Relaxed structures: amorphous Fe74B15W11

A learned potential made each cell by melting and quenching, and DFT then relaxed it at 0 K.

A cell of the glass, with its volume free (B14Fe72W11), relaxed in r2SCAN:
97
Lattice="10.3412 0 0 0 10.3412 0 0 0 10.3412" pbc="T T T"
Fe 7.082 9.376 0.084
Fe 9.171 0.615 0.21
W 8.953 3.121 0.288
B 4.987 4.687 0.291
Fe 4.538 9.049 0.408
Fe 9.487 5.559 0.464
Fe 9.686 8.62 0.565
B 7.127 0.91 0.836
Fe 4.946 1.133 0.851
Fe 1.735 8.545 0.856
Fe 2.966 4.626 1.18
Fe 7.016 5.094 1.196
Fe 2.531 2.075 1.277
Fe 3.475 7.044 1.256
Fe 6.257 7.592 1.415
Fe 0.763 0.275 1.567
Fe 0.788 3.883 1.838
Fe 4.846 3.458 1.964
Fe 8.554 7.197 1.973
W 0.8 6.575 2.241
Fe 8.503 10.122 2.321
W 7.152 2.44 2.365
Fe 3.202 9.812 2.421
Fe 9.691 2.025 2.523
Fe 4.971 5.841 2.482
W 5.943 10.008 2.598
Fe 8.964 4.663 2.919
B 4.788 8.038 2.862
B 2.824 3.224 2.979
Fe 4.289 1.587 3.215
Fe 0.467 8.866 3.193
Fe 1.917 1.277 3.532
Fe 2.59 5.188 3.501
B 8.77 8.597 3.604
Fe 6.517 4.453 3.694
Fe 2.925 7.619 3.696
Fe 6.871 7.674 3.719
B 0.497 5.201 3.896
B 8.136 1.265 3.984
Fe 0.703 3.183 4.218
Fe 9.386 6.809 4.242
Fe 10.115 0.738 4.518
Fe 4.235 3.832 4.627
Fe 7.462 9.785 4.622
Fe 4.725 9.167 4.8
W 6.071 1.766 4.866
Fe 8.491 3.172 4.852
W 5.143 6.39 4.864
Fe 1.919 9.468 5.106
Fe 1.184 6.815 5.182
Fe 7.669 5.8 5.273
Fe 3.525 0.963 5.423
B 2.994 5.8 5.404
B 1.516 1.578 5.605
Fe 9.603 8.836 5.569
Fe 10.03 4.86 5.808
Fe 2.179 3.763 6.036
Fe 6.344 3.985 6.171
Fe 7.065 8.203 6.28
W 8.254 0.94 6.43
Fe 3.431 7.659 6.41
Fe 10.312 2.605 6.514
Fe 5.782 10.325 6.705
Fe 0.466 0.211 6.835
Fe 4.342 2.544 6.93
Fe 4.138 5.153 6.905
Fe 9.234 6.848 6.985
B 8.175 4.937 7.051
Fe 1.07 8.306 7.147
B 6.335 2.023 7.264
Fe 6.365 6.219 7.405
Fe 3.178 9.898 7.368
Fe 1.645 5.8 7.516
Fe 8.032 3.051 7.813
W 2.089 1.752 8.023
B 2.961 3.832 8.05
B 4.452 6.787 8.053
W 8.797 9.335 8.188
Fe 9.885 4.838 8.425
Fe 5.628 8.6 8.404
Fe 5.404 3.983 8.475
Fe 9.833 1.73 8.619
Fe 4.862 0.957 8.692
Fe 7.312 1.022 8.981
Fe 0.137 7.357 9.048
W 2.861 7.938 9.039
Fe 7.51 4.882 9.123
Fe 0.772 9.873 9.18
Fe 3.483 5.357 9.307
W 7.895 7.202 9.549
Fe 1.336 3.686 9.589
Fe 5.464 6.571 9.841
Fe 3.84 2.895 9.858
Fe 2.834 0.244 10.099
B 0.911 1.569 10.193
Fe 6.398 2.894 10.279
Fe 1.454 5.995 10.274

A cell of the glass, with its volume free (B16Fe76W11), relaxed in r2SCAN:
103
Lattice="10.5218 0 0 0 10.5218 0 0 0 10.5218" pbc="T T T"
Fe 0.727 8.325 0.12
Fe 0.575 4.205 0.196
B 5.253 4.912 0.402
W 6.062 7.224 0.393
Fe 3.348 8.27 0.611
B 10.509 6.482 0.671
B 5.106 9.531 0.67
Fe 7.987 1.153 0.839
Fe 4.068 1.646 0.821
Fe 6.087 2.917 0.917
W 9.768 10.05 0.964
W 8.56 3.509 1.053
Fe 7.403 9.193 1.053
W 1.627 0.46 1.172
Fe 8.59 5.969 1.181
B 2.207 4.976 1.573
Fe 3.965 6.193 1.643
Fe 1.579 7.042 2.03
Fe 6.091 0.469 2.081
Fe 1.992 2.973 2.074
Fe 6.473 5.269 2.064
Fe 9.711 7.828 2.206
Fe 3.648 10.103 2.213
Fe 4.182 3.941 2.332
Fe 0.109 5.134 2.352
W 10.133 1.806 2.469
Fe 5.307 8.438 2.644
B 7.843 1.977 2.764
Fe 0.921 9.317 3.037
Fe 7.371 7.376 3.082
Fe 8.532 10.36 3.252
Fe 6.358 3.297 3.402
B 9.097 6.245 3.397
Fe 4.314 1.763 3.516
Fe 8.686 4.147 3.481
Fe 2.513 5.193 3.615
Fe 3.162 7.69 3.598
Fe 1.899 1.19 3.752
B 5.236 10.194 3.881
Fe 0.425 3.546 4.108
B 7.301 5.539 4.094
Fe 5.153 5.984 4.072
B 2.507 3.142 4.249
Fe 0.664 6.685 4.234
Fe 6.758 1.118 4.36
Fe 3.303 9.997 4.53
Fe 6.958 9.127 4.679
Fe 10.425 0.301 4.8
Fe 9.391 8.349 4.751
Fe 8.794 2.127 4.862
Fe 4.189 4.019 5.072
B 5.484 2.403 5.323
Fe 1.536 8.662 5.344
Fe 6.828 4.071 5.523
Fe 9.132 5.869 5.464
W 4.792 8.18 5.637
B 1.773 0.316 5.813
Fe 3.363 1.823 5.817
Fe 2.89 6.535 5.776
Fe 6.947 6.809 5.774
Fe 5.234 0.319 5.871
Fe 1.33 4.737 5.926
Fe 0.986 2.344 5.964
Fe 8.338 10.49 6.108
Fe 9.284 3.763 6.506
Fe 0.359 7.187 6.801
B 5.201 3.218 6.899
Fe 4.876 5.497 6.872
Fe 0.186 9.771 7.007
Fe 6.896 1.785 7.112
Fe 8.558 8.304 7.149
W 3.249 9.731 7.123
B 10.504 5.211 7.415
Fe 6.393 9.588 7.435
W 9.698 1.614 7.618
B 3.873 7.359 7.572
Fe 3.252 3.53 7.674
Fe 6.969 4.475 7.742
Fe 1.894 1.238 7.817
Fe 8.633 6.108 7.83
Fe 2.304 5.739 8.021
Fe 4.407 1.298 8.104
Fe 6.418 7.032 8.235
Fe 0.938 3.589 8.33
Fe 2.046 8.093 8.565
B 10.328 8.456 8.631
Fe 4.783 8.673 9.037
W 8.632 10.213 9.016
Fe 5.426 3.242 9.095
Fe 9.276 4.193 9.069
Fe 0.057 6.349 9.122
Fe 7.743 2.419 9.29
Fe 0.87 10.285 9.287
Fe 4.293 6.255 9.374
B 6.903 8.803 9.392
W 6.093 0.523 9.843
Fe 3.319 10.31 9.834
Fe 2.081 2.071 9.961
Fe 7.11 5.033 9.977
Fe 8.722 7.683 10.031
Fe 10.169 1.876 10.156
W 3.281 4.095 10.297
Fe 2.016 6.249 10.39

A cell of the glass, with its volume free (B14Fe72W11), relaxed in r2SCAN:
97
Lattice="10.3585 0 0 0 10.3585 0 0 0 10.3585" pbc="T T T"
Fe 5.932 4.509 0.458
Fe 7.454 9.008 0.548
Fe 0.815 10.035 0.503
B 5.979 2.355 0.653
B 0.546 3.606 0.733
Fe 7.477 6.558 0.652
Fe 1.177 5.511 0.94
W 9.584 1.938 1.094
Fe 4.058 2.605 1.156
Fe 8.982 4.678 1.155
Fe 5.155 7.016 1.303
Fe 7.297 0.882 1.425
Fe 3.599 5.001 1.369
Fe 9.781 7.489 1.423
Fe 3.039 0.231 1.765
W 5.204 9.381 1.863
Fe 1.913 2.89 1.991
Fe 2.814 7.517 1.981
Fe 7.238 3.187 2.132
Fe 9.168 9.787 2.101
Fe 5.358 1.34 2.598
Fe 0.847 0.856 2.717
Fe 6.219 5.566 2.833
Fe 7.384 7.931 2.758
Fe 10.052 3.678 3.093
Fe 8.553 5.985 3.119
B 4.128 6.101 3.083
Fe 0.999 8.824 3.17
W 0.544 6.214 3.424
Fe 8.717 1.61 3.521
Fe 4.772 3.75 3.482
Fe 2.464 4.686 3.524
B 9.351 8.12 3.504
Fe 7.035 10.134 3.685
W 3.312 1.69 3.95
Fe 3.264 9.533 4.048
W 5.191 7.91 4.127
Fe 7.587 4.123 4.209
Fe 2.628 7.222 4.376
Fe 0.769 2.23 4.645
Fe 9.796 10.014 4.638
B 1.521 0.248 4.657
W 6.406 2.075 4.796
B 0.745 4.296 4.901
Fe 7.207 6.403 5.088
W 4.34 5.592 5.307
Fe 9.997 7.492 5.393
Fe 7.709 8.661 5.418
Fe 9.365 5.179 5.548
Fe 2.577 3.491 5.626
Fe 8.947 2.838 5.73
W 5.373 10.16 5.822
Fe 1.538 8.931 5.888
Fe 8.066 0.621 6.05
Fe 1.521 5.824 6.072
Fe 2.999 0.52 6.248
Fe 4.553 2.511 6.325
W 6.265 4.39 6.519
Fe 0.622 1.008 6.711
Fe 5.829 7.653 6.805
Fe 3.242 7.374 6.893
Fe 0.643 3.67 7.146
Fe 9.543 9.426 7.13
Fe 8.405 7.118 7.319
B 10.101 5.706 7.442
B 4.82 6.029 7.485
Fe 6.655 1.902 7.626
Fe 3.378 4.574 7.584
Fe 8.439 4.418 7.722
Fe 2.602 2.231 7.836
Fe 0.604 7.608 7.757
B 4.551 1.095 7.855
Fe 9.174 1.984 8.009
Fe 4.192 9.327 8.022
Fe 7.092 9.478 7.985
Fe 1.742 9.788 8.422
B 10.268 0.227 8.71
B 6.65 3.976 8.693
Fe 1.476 5.679 8.7
B 2.524 7.854 8.705
Fe 6.432 6.011 8.787
Fe 4.852 2.95 9.035
B 7.651 7.704 9.17
Fe 10.031 4.053 9.374
Fe 9.404 6.318 9.436
Fe 0.839 1.873 9.477
W 3.824 6.254 9.508
Fe 9.468 8.712 9.496
Fe 8.434 0.474 9.618
Fe 5.719 8.204 9.587
B 7.875 4.776 9.736
Fe 2.44 3.744 9.839
W 5.583 0.458 9.864
Fe 3.08 1.04 9.855
Fe 7.659 2.709 9.925
Fe 1.272 7.689 10.28
Fe 3.447 8.891 10.33

A cell of the glass, with its volume free (B16Fe76W11), relaxed in r2SCAN:
103
Lattice="10.5225 0 0 0 10.5225 0 0 0 10.5225" pbc="T T T"
B 5.698 0.94 0.113
Fe 8.937 8.72 0.063
Fe 0.942 8.786 0.115
W 1.041 2.343 0.263
Fe 5.947 5.538 0.33
Fe 7.434 1.946 0.427
Fe 3.63 1.235 0.476
Fe 3.224 3.856 0.549
Fe 10.11 6.682 0.842
B 8.408 5.365 0.889
Fe 5.559 8.075 0.887
Fe 3.252 9.286 0.922
W 9.561 0.451 0.98
Fe 7.029 10.058 0.984
Fe 3.869 6.397 1.091
Fe 9.255 3.284 1.242
B 5.039 10.203 1.432
W 1.469 0.297 1.826
Fe 7.045 4.039 1.908
Fe 0.794 4.49 1.911
Fe 7.745 7.339 1.902
Fe 1.903 7.354 1.933
Fe 5.41 1.956 2.045
B 2.686 5.083 2.233
Fe 10.289 8.543 2.348
Fe 2.661 2.636 2.446
B 8.47 9.621 2.531
Fe 4.623 4.366 2.662
Fe 7.917 1.371 2.817
Fe 9.286 5.712 2.774
Fe 3.718 0.432 2.915
Fe 5.508 6.63 2.864
Fe 0.129 2.299 3.002
Fe 4.101 8.577 2.955
Fe 6.487 9.199 3.116
Fe 8.681 3.555 3.74
Fe 1.885 9.206 3.706
Fe 10.103 10.514 3.805
Fe 7.217 5.521 3.941
Fe 3.207 6.357 3.916
Fe 6.36 3.044 4.046
B 0.082 4.62 3.96
Fe 0.632 6.755 4.045
Fe 2.098 4.111 4.219
B 6.799 7.478 4.216
Fe 8.825 8.094 4.175
B 8.018 10.256 4.22
W 5.785 0.608 4.517
Fe 1.818 1.302 4.474
Fe 3.976 2.503 4.529
B 0.229 8.764 4.83
Fe 4.933 8.057 5.127
W 5.13 5.006 5.196
Fe 3.555 10.131 5.16
Fe 9.296 5.668 5.319
Fe 10.21 3.222 5.386
B 10.475 1.201 5.467
Fe 8.14 1.598 5.467
Fe 7.157 8.988 5.606
Fe 2.191 7.912 5.69
Fe 7.594 4.065 5.964
Fe 1.077 5.351 6.045
Fe 9.277 9.922 6.068
Fe 6.969 6.681 6.22
Fe 5.578 2.61 6.318
Fe 1.24 10.251 6.477
Fe 1.438 2.568 6.684
Fe 3.334 4.211 6.742
Fe 10.374 7.807 6.669
Fe 3.489 1.342 6.824
Fe 4.305 6.624 6.954
W 5.997 10.503 7.047
B 5.82 8.221 7.07
Fe 9.769 1.491 7.32
W 3.722 9.153 7.505
Fe 9.433 3.849 7.561
Fe 8.759 6.081 7.682
Fe 2.091 6.737 7.798
W 6.214 4.877 7.99
Fe 7.955 8.491 7.962
W 7.216 2.357 8.114
B 4.727 3.182 8.174
B 1.495 8.695 8.242
Fe 1.368 4.663 8.371
B 0.974 1.262 8.532
B 0.486 2.898 8.599
W 10.21 9.932 8.734
Fe 4.827 1.217 8.777
Fe 2.799 2.685 8.905
Fe 5.7 7.321 8.904
Fe 10.477 7.213 9.005
W 3.873 5.205 9.107
Fe 7.629 0.072 9.225
Fe 2.401 10.483 9.295
Fe 9.345 2.079 9.537
Fe 3.134 7.803 9.64
Fe 5.108 9.656 9.748
Fe 7.946 6.659 9.848
Fe 7.781 4.133 9.852
Fe 10.04 4.714 9.908
B 7.002 8.634 9.919
Fe 5.422 3.181 10.242
Fe 1.69 5.836 10.511
